Relaxed structures: YCu6O8

One point defect at a time was put into YCu6O8: O vacancy; Y vacancy. The perfect cell has 60 atoms. Its lattice was held, and the atoms relaxed.

A neutral O vacancy in YCu6O8 (Fm-3m), 60-atom cell, relaxed in r2SCAN:
{"group": "R3m", "cell": {"a": 13.022, "c": 15.949}, "sites": [["Cu", "9b", 0.0831, 0.1662, 0.1674], ["Cu", "9b", 0.0837, 0.1673, 0.6667], ["Cu", "9b", 0.1667, 0.0834, 0.3316], ["Cu", "9b", 0.1673, 0.0837, 0.8328], ["Cu", "18c", 0.0014, 0.2477, 0.5004], ["Cu", "18c", 0.0847, 0.4179, 0.6687], ["O", "3a", 0, 0, 0.854], ["O", "9b", 0.0697, 0.1395, 0.2819], ["O", "9b", 0.0926, 0.1852, 0.052], ["O", "9b", 0.1404, 0.0702, 0.7141], ["O", "9b", 0.1667, 0.3333, 0.4774], ["O", "9b", 0.1713, 0.3427, 0.1888], ["O", "9b", 0.1933, 0.0967, 0.9511], ["O", "18c", 0.0279, 0.2652, 0.619], ["O", "18c", 0.0972, 0.4037, 0.0482], ["Y", "3a", 0, 0, 0.9952], ["Y", "9b", 0.0001, 0.5001, 0.9991]]}

A neutral O vacancy in YCu6O8 (Fm-3m), 60-atom cell, relaxed in PBEsol:
{"group": "R3m", "cell": {"a": 12.995, "c": 15.915}, "sites": [["Cu", "9b", 0.0831, 0.1662, 0.1671], ["Cu", "9b", 0.0836, 0.1672, 0.6669], ["Cu", "9b", 0.1667, 0.0834, 0.3313], ["Cu", "9b", 0.1674, 0.0837, 0.833], ["Cu", "18c", 0.0013, 0.2477, 0.5004], ["Cu", "18c", 0.0846, 0.4178, 0.6688], ["O", "3a", 0, 0, 0.8545], ["O", "9b", 0.0698, 0.1397, 0.2815], ["O", "9b", 0.0925, 0.185, 0.0518], ["O", "9b", 0.1409, 0.0705, 0.7142], ["O", "9b", 0.1667, 0.3333, 0.4771], ["O", "9b", 0.171, 0.342, 0.189], ["O", "9b", 0.1932, 0.0966, 0.9515], ["O", "18c", 0.0275, 0.2649, 0.6191], ["O", "18c", 0.0971, 0.404, 0.048], ["Y", "3a", 0, 0, 0.9953], ["Y", "9b", 0.0003, 0.5001, 0.9991]]}

A neutral Y vacancy in YCu6O8 (Fm-3m), 60-atom cell, relaxed in r2SCAN:
{"group": "Pm-3m", "cell": {"a": 9.208}, "sites": [["Cu", "12i", 0, 0.2452, 0.2452], ["Cu", "12j", 0.2476, 0.2476, 0.5], ["O", "8g", 0.1431, 0.1431, 0.1431], ["O", "24m", 0.143, 0.3534, 0.3534], ["Y", "3c", 0, 0.5, 0.5]]}

A neutral Y vacancy in YCu6O8 (Fm-3m), 60-atom cell, relaxed in PBEsol:
{"group": "Pm-3m", "cell": {"a": 9.189}, "sites": [["Cu", "12i", 0, 0.2456, 0.2456], ["Cu", "12j", 0.2477, 0.2477, 0.5], ["O", "8g", 0.1412, 0.1412, 0.1412], ["O", "24m", 0.1428, 0.3535, 0.3535], ["Y", "3c", 0, 0.5, 0.5]]}
